Relaxed structures: P63/mmc Ti2InN(0001) on Fm-3m BaS(100)

12 cells of Ti2InN(0001) on 5 of BaS(100), with [11-20] along [001]; the film is strained by +4.2% and +0.3% in the plane and −1.4% along its normal. The learned potential PET-MAD placed the film on the substrate, for up to three pairs of terminations. DFT then relaxed up to 6 Å on each side of the interface, with the rest of the substrate held and the rest of the film rigid, and the same atoms of each slab alone.

The interface (30 Ba, 24 In, 24 N, 30 S and 48 Ti atoms), relaxed in r2SCAN+rVV10:
156
Lattice="4.517 4.517 0 -13.551 9.034 0 0 0 44.8" pbc="T T F"
S 0.002 0.002 7.28
Ba -2.255 2.259 7.274
S -4.515 4.519 7.28
S 0.002 4.519 7.28
Ba -6.772 6.776 7.274
Ba -2.255 6.776 7.274
S -9.032 9.036 7.28
S -4.515 9.036 7.28
Ba -11.289 11.293 7.274
Ba -6.772 11.293 7.274
Ba 0.004 0.004 10.414
S -2.257 2.264 10.406
S 2.26 2.264 10.406
Ba -4.513 4.521 10.414
Ba 0.004 4.521 10.414
S -6.774 6.781 10.406
S -2.257 6.781 10.406
Ba -9.03 9.038 10.414
Ba -4.513 9.038 10.414
S -6.774 11.298 10.406
S 0 0 13.623
Ba -2.259 2.259 13.623
Ba 2.259 2.259 13.623
S -4.517 4.517 13.623
S 0 4.517 13.623
Ba -6.776 6.776 13.623
Ba -2.259 6.776 13.623
S -9.034 9.034 13.623
S -4.517 9.034 13.623
Ba -6.776 11.293 13.623
Ba 0 0 16.817
S -2.259 2.259 16.817
S 2.259 2.259 16.817
Ba -4.517 4.517 16.817
Ba 0 4.517 16.817
S -6.776 6.776 16.817
S -2.259 6.776 16.817
Ba -9.034 9.034 16.817
Ba -4.517 9.034 16.817
S -6.776 11.293 16.817
Ba 2.237 2.279 19.883
Ba -6.79 6.788 19.882
Ba -2.234 6.751 19.907
Ba -6.769 11.285 19.936
S -4.562 4.562 20.027
S -4.506 9.023 20.016
S -9.053 9.052 20.024
S -9 13.515 20.014
Ba -2.265 2.264 20.076
S 0.002 4.514 20.089
Ba -4.499 9.002 23.127
Ba -0.077 0.074 23.16
S -2.26 2.256 23.213
Ba -4.462 4.458 23.196
Ba -9.047 9.042 23.156
Ba -0.019 4.533 23.334
S -6.539 11.051 24.007
S -2.362 6.875 24.211
S -7.064 7.06 24.215
S -11.128 11.126 24.295
Ti -2.232 2.23 25.872
Ti -9.032 6.722 26.02
Ti -6.727 9.03 26.02
Ti -7.508 12.021 26.103
Ti 0.764 1.492 26.164
Ti 3.023 3.75 26.164
Ti -2.96 5.258 26.166
Ti -5.992 5.988 26.162
Ti -0.745 7.473 26.165
Ti -3.681 8.192 26.186
Ti -9.806 9.804 26.209
Ti 0.024 4.49 26.282
N -0.998 0.996 27.201
N 1.279 3.236 27.244
N -1.763 3.951 27.219
N -4.721 4.718 27.242
N -7.765 5.496 27.171
N 0.563 6.277 27.219
N -5.5 7.762 27.171
N -8.498 8.495 27.164
N -11.533 9.25 27.209
N -6.245 10.76 27.171
N -9.253 11.53 27.21
N -2.469 6.983 27.294
Ti -7.259 7.256 28.238
Ti -10.251 7.98 28.248
Ti -4.994 9.509 28.239
Ti -7.983 10.248 28.249
Ti -0.511 2.712 28.286
Ti -3.468 3.464 28.262
Ti 1.802 5.024 28.286
Ti -1.224 5.737 28.317
Ti -4.256 6.495 28.29
Ti -1.98 8.77 28.29
Ti -11.02 11.018 28.301
Ti -8.751 13.266 28.273
In 0.792 1.463 30.645
In -2.219 2.216 30.645
In 3.051 3.722 30.645
In 0.04 4.475 30.645
In -2.972 5.227 30.645
In -5.983 5.98 30.645
In -8.994 6.733 30.645
In -0.713 7.486 30.645
In -3.725 8.239 30.645
In -6.736 8.992 30.645
In -9.747 9.744 30.645
In -7.489 12.003 30.645
Ti -0.467 2.719 32.983
Ti -3.478 3.472 32.983
Ti 1.792 4.978 32.983
Ti -1.22 5.731 32.983
Ti -4.231 6.484 32.983
Ti -7.242 7.236 32.983
Ti -10.254 7.989 32.983
Ti -1.973 8.742 32.983
Ti -4.984 9.495 32.983
Ti -7.995 10.248 32.983
Ti -11.007 11.001 32.983
Ti -8.748 13.259 32.983
N -0.974 0.967 34.049
N 1.285 3.225 34.049
N -1.727 3.978 34.049
N -4.738 4.731 34.049
N -7.749 5.484 34.049
N 0.532 6.237 34.049
N -2.479 6.99 34.049
N -5.491 7.742 34.049
N -8.502 8.495 34.049
N -11.513 9.248 34.049
N -6.244 10.754 34.049
N -9.255 11.507 34.049
Ti 0.782 1.471 35.121
Ti -2.229 2.224 35.121
Ti 3.04 3.729 35.121
Ti 0.029 4.482 35.121
Ti -2.982 5.235 35.121
Ti -5.994 5.988 35.121
Ti -9.005 6.741 35.121
Ti -0.724 7.493 35.121
Ti -3.735 8.246 35.121
Ti -6.746 8.999 35.121
Ti -9.758 9.752 35.121
Ti -7.499 12.01 35.121
In -0.471 2.723 37.555
In -3.482 3.476 37.555
In 1.788 4.982 37.555
In -1.223 5.734 37.555
In -4.235 6.487 37.555
In -7.246 7.24 37.555
In -10.257 7.993 37.555
In -1.976 8.746 37.555
In -4.988 9.499 37.555
In -7.999 10.251 37.555
In -11.01 11.004 37.555
In -8.752 13.263 37.555

The strained slab of P63/mmc Ti2InN(0001) alone (24 In, 24 N and 48 Ti atoms), relaxed in r2SCAN+rVV10:
96
Lattice="4.517 4.517 0 -13.551 9.034 0 0 0 25.6" pbc="T T F"
Ti 0.778 1.483 7.062
Ti -2.234 2.235 7.062
Ti 3.035 3.741 7.062
Ti 0.024 4.494 7.062
Ti -2.986 5.247 7.062
Ti -5.999 5.999 7.062
Ti -9.01 6.752 7.062
Ti -0.729 7.505 7.062
Ti -3.74 8.258 7.062
Ti -6.751 9.011 7.062
Ti -9.763 9.764 7.062
Ti -7.504 12.022 7.062
N -0.982 0.983 8.124
N 1.277 3.242 8.124
N -1.735 3.994 8.124
N -4.746 4.747 8.124
N -7.757 5.5 8.124
N 0.524 6.253 8.124
N -2.487 7.006 8.124
N -5.499 7.759 8.124
N -8.51 8.511 8.124
N -11.521 9.264 8.124
N -6.252 10.77 8.124
N -9.263 11.523 8.124
Ti -0.479 2.739 9.204
Ti -3.49 3.492 9.204
Ti 1.779 4.997 9.204
Ti -1.232 5.75 9.204
Ti -4.243 6.503 9.204
Ti -7.254 7.256 9.204
Ti -10.266 8.009 9.204
Ti -1.985 8.762 9.204
Ti -4.996 9.514 9.204
Ti -8.007 10.267 9.204
Ti -11.019 11.02 9.204
Ti -8.76 13.279 9.204
In 0.784 1.477 11.576
In -2.227 2.23 11.576
In 3.043 3.735 11.576
In 0.032 4.488 11.576
In -2.98 5.241 11.576
In -5.991 5.994 11.576
In -9.002 6.747 11.576
In -0.721 7.499 11.576
In -3.733 8.252 11.576
In -6.744 9.005 11.576
In -9.755 9.758 11.576
In -7.497 12.016 11.576
Ti -0.475 2.733 13.915
Ti -3.486 3.486 13.915
Ti 1.783 4.991 13.915
Ti -1.228 5.744 13.915
Ti -4.239 6.497 13.915
Ti -7.251 7.25 13.915
Ti -10.262 8.003 13.915
Ti -1.981 8.755 13.915
Ti -4.992 9.508 13.915
Ti -8.003 10.261 13.915
Ti -11.015 11.014 13.915
Ti -8.756 13.273 13.915
N -0.982 0.98 14.98
N 1.277 3.239 14.98
N -1.735 3.992 14.98
N -4.746 4.745 14.98
N -7.757 5.497 14.98
N 0.524 6.25 14.98
N -2.488 7.003 14.98
N -5.499 7.756 14.98
N -8.51 8.509 14.98
N -11.522 9.262 14.98
N -6.252 10.767 14.98
N -9.263 11.52 14.98
Ti 0.774 1.484 16.052
Ti -2.238 2.237 16.052
Ti 3.032 3.743 16.052
Ti 0.021 4.496 16.052
Ti -2.99 5.248 16.052
Ti -6.002 6.001 16.052
Ti -9.013 6.754 16.052
Ti -0.732 7.507 16.052
Ti -3.743 8.26 16.052
Ti -6.755 9.013 16.052
Ti -9.766 9.765 16.052
Ti -7.507 12.024 16.052
In -0.479 2.737 18.486
In -3.49 3.489 18.486
In 1.78 4.995 18.486
In -1.232 5.748 18.486
In -4.243 6.501 18.486
In -7.254 7.254 18.486
In -10.265 8.006 18.486
In -1.984 8.759 18.486
In -4.996 9.512 18.486
In -8.007 10.265 18.486
In -11.018 11.018 18.486
In -8.76 13.276 18.486

The interface (30 Ba, 24 In, 24 N, 30 S and 48 Ti atoms), relaxed in r2SCAN+rVV10:
156
Lattice="4.517 4.517 0 -13.551 9.034 0 0 0 44.8" pbc="T T F"
Ba -2.255 2.259 7.05
Ba -6.772 6.776 7.05
Ba -2.255 6.776 7.05
Ba -11.289 11.293 7.05
Ba -6.772 11.293 7.05
S 0.002 0.002 7.056
S -4.515 4.519 7.056
S 0.002 4.519 7.056
S -9.032 9.036 7.056
S -4.515 9.036 7.056
Ba 0.004 0.004 10.19
S -2.257 2.264 10.181
S 2.26 2.264 10.181
Ba -4.513 4.521 10.19
Ba 0.004 4.521 10.19
S -6.774 6.781 10.181
S -2.257 6.781 10.181
Ba -9.03 9.038 10.19
Ba -4.513 9.038 10.19
S -6.774 11.298 10.181
S 0 0 13.398
Ba -2.259 2.259 13.398
Ba 2.259 2.259 13.398
S -4.517 4.517 13.398
S 0 4.517 13.398
Ba -6.776 6.776 13.398
Ba -2.259 6.776 13.398
S -9.034 9.034 13.398
S -4.517 9.034 13.398
Ba -6.776 11.293 13.398
Ba 0 0 16.592
S -2.259 2.259 16.592
S 2.259 2.259 16.592
Ba -4.517 4.517 16.592
Ba 0 4.517 16.592
S -6.776 6.776 16.592
S -2.259 6.776 16.592
Ba -9.034 9.034 16.592
Ba -4.517 9.034 16.592
S -6.776 11.293 16.592
S -0.012 0.035 19.793
Ba -2.226 2.286 19.798
S -4.472 4.496 19.797
S 0.031 4.546 19.813
Ba -6.756 6.782 19.784
Ba -2.252 6.796 19.794
S -9.012 9.042 19.782
S -4.507 9.05 19.778
Ba -11.269 11.295 19.789
Ba -6.759 11.305 19.79
S 2.255 2.295 22.869
S -6.726 6.785 22.887
S -2.216 6.771 22.879
S -6.743 11.337 22.919
Ba -4.52 4.582 22.992
Ba 0.069 4.584 22.985
Ba -13.473 9.02 22.977
Ba -8.995 9.043 22.968
Ba -4.494 9.057 22.969
S -2.138 2.354 23.333
In -1.959 2.537 26.045
In -2.628 5.614 26.33
In 1.167 1.837 26.359
In -4.896 3.371 26.435
In 3.417 4.087 26.442
In -5.591 6.424 26.361
In -8.636 7.118 26.423
In -11.609 7.916 26.378
In -6.398 9.37 26.419
In 0.313 4.81 26.481
In -3.35 8.682 26.462
In -9.364 10.166 26.467
Ti -0.137 3.104 28.783
Ti -3.135 3.88 28.776
Ti -6.137 4.651 28.818
Ti 2.126 5.388 28.754
Ti -0.899 6.144 28.799
Ti -3.878 6.899 28.804
Ti -6.895 7.648 28.807
Ti -9.898 8.401 28.835
Ti -12.915 9.146 28.835
Ti -4.639 9.909 28.842
Ti -7.638 10.668 28.806
Ti -10.671 11.403 28.799
N -0.639 1.363 29.871
N 1.615 3.642 29.855
N -1.381 4.381 29.864
N -4.376 5.133 29.877
N -7.401 5.9 29.894
N 0.867 6.642 29.853
N -2.132 7.408 29.882
N -5.14 8.152 29.893
N -8.147 8.911 29.892
N -11.165 9.662 29.894
N -5.894 11.169 29.898
N -8.918 11.914 29.886
Ti 1.119 1.885 30.939
Ti -1.891 2.627 30.925
Ti -4.888 3.38 30.938
Ti 3.37 4.144 30.933
Ti 0.371 4.889 30.925
Ti -2.635 5.636 30.938
Ti -5.638 6.397 30.945
Ti -9.412 10.169 30.947
Ti -8.651 7.154 30.956
Ti -11.671 7.904 30.954
Ti -3.38 8.652 30.951
Ti -6.399 9.411 30.951
In -0.151 3.157 33.305
In -3.162 3.91 33.305
In -6.173 4.663 33.305
In 2.108 5.416 33.305
In -0.903 6.169 33.305
In -3.915 6.921 33.305
In -6.926 7.674 33.305
In -9.937 8.427 33.305
In -12.949 9.18 33.305
In -4.668 9.933 33.305
In -7.679 10.686 33.305
In -10.69 11.438 33.305
Ti 1.112 1.895 35.649
Ti -1.899 2.647 35.649
Ti -4.91 3.4 35.649
Ti 3.371 4.153 35.649
Ti 0.359 4.906 35.649
Ti -2.652 5.659 35.649
Ti -5.663 6.412 35.649
Ti -8.675 7.164 35.649
Ti -11.686 7.917 35.649
Ti -3.405 8.67 35.649
Ti -6.416 9.423 35.649
Ti -9.427 10.176 35.649
N -0.645 1.393 36.699
N 1.614 3.651 36.699
N -1.398 4.404 36.699
N -4.409 5.157 36.699
N -7.42 5.91 36.699
N 0.861 6.662 36.699
N -2.15 7.415 36.699
N -5.162 8.168 36.699
N -8.173 8.921 36.699
N -11.184 9.674 36.699
N -5.915 11.179 36.699
N -8.926 11.932 36.699
Ti -0.144 3.145 37.765
Ti -3.155 3.898 37.765
Ti -6.167 4.651 37.765
Ti 2.114 5.404 37.765
Ti -0.897 6.157 37.765
Ti -3.908 6.909 37.765
Ti -6.92 7.662 37.765
Ti -9.931 8.415 37.765
Ti -12.942 9.168 37.765
Ti -4.661 9.921 37.765
Ti -7.672 10.674 37.765
Ti -10.684 11.426 37.765

The strained slab of P63/mmc Ti2InN(0001) alone (24 In, 24 N and 48 Ti atoms), relaxed in r2SCAN+rVV10:
96
Lattice="4.517 4.517 0 -13.551 9.034 0 0 0 25.6" pbc="T T F"
In 1.174 1.867 7.125
In -1.837 2.62 7.125
In -4.848 3.373 7.125
In 3.433 4.126 7.125
In 0.422 4.879 7.125
In -2.59 5.632 7.125
In -5.601 6.384 7.125
In -8.612 7.137 7.125
In -11.624 7.89 7.125
In -3.343 8.643 7.125
In -6.354 9.396 7.125
In -9.365 10.149 7.125
Ti -0.095 3.133 9.532
Ti -3.107 3.885 9.532
Ti -6.118 4.638 9.532
Ti 2.163 5.391 9.532
Ti -0.848 6.144 9.532
Ti -3.86 6.897 9.532
Ti -6.871 7.65 9.532
Ti -9.882 8.402 9.532
Ti -12.894 9.155 9.532
Ti -4.612 9.908 9.532
Ti -7.624 10.661 9.532
Ti -10.635 11.414 9.532
N -0.602 1.38 10.603
N 1.657 3.639 10.603
N -1.354 4.392 10.603
N -4.366 5.144 10.603
N -7.377 5.897 10.603
N 0.904 6.65 10.603
N -2.107 7.403 10.603
N -5.119 8.156 10.603
N -8.13 8.909 10.603
N -11.141 9.662 10.603
N -5.871 11.167 10.603
N -8.883 11.92 10.603
Ti 1.154 1.883 11.661
Ti -1.857 2.636 11.661
Ti -4.868 3.389 11.661
Ti 3.413 4.142 11.661
Ti 0.402 4.895 11.661
Ti -2.61 5.647 11.661
Ti -5.621 6.4 11.661
Ti -8.632 7.153 11.661
Ti -11.644 7.906 11.661
Ti -3.363 8.659 11.661
Ti -6.374 9.412 11.661
Ti -9.385 10.165 11.661
In -0.116 3.153 14.027
In -3.127 3.906 14.027
In -6.139 4.659 14.027
In 2.142 5.412 14.027
In -0.869 6.165 14.027
In -3.88 6.918 14.027
In -6.892 7.67 14.027
In -9.903 8.423 14.027
In -12.914 9.176 14.027
In -4.633 9.929 14.027
In -7.645 10.682 14.027
In -10.656 11.434 14.027
Ti 1.147 1.891 16.37
Ti -1.865 2.643 16.37
Ti -4.876 3.396 16.37
Ti 3.405 4.149 16.37
Ti 0.394 4.902 16.37
Ti -2.617 5.655 16.37
Ti -5.629 6.407 16.37
Ti -8.64 7.16 16.37
Ti -11.651 7.913 16.37
Ti -3.37 8.666 16.37
Ti -6.382 9.419 16.37
Ti -9.393 10.172 16.37
N -0.61 1.389 17.42
N 1.648 3.647 17.42
N -1.363 4.4 17.42
N -4.375 5.153 17.42
N -7.386 5.905 17.42
N 0.895 6.658 17.42
N -2.116 7.411 17.42
N -5.127 8.164 17.42
N -8.139 8.917 17.42
N -11.15 9.67 17.42
N -5.88 11.175 17.42
N -8.892 11.928 17.42
Ti -0.11 3.141 18.486
Ti -3.121 3.894 18.486
Ti -6.132 4.647 18.486
Ti 2.149 5.4 18.486
Ti -0.863 6.152 18.486
Ti -3.874 6.905 18.486
Ti -6.885 7.658 18.486
Ti -9.897 8.411 18.486
Ti -12.908 9.164 18.486
Ti -4.627 9.917 18.486
Ti -7.638 10.669 18.486
Ti -10.649 11.422 18.486
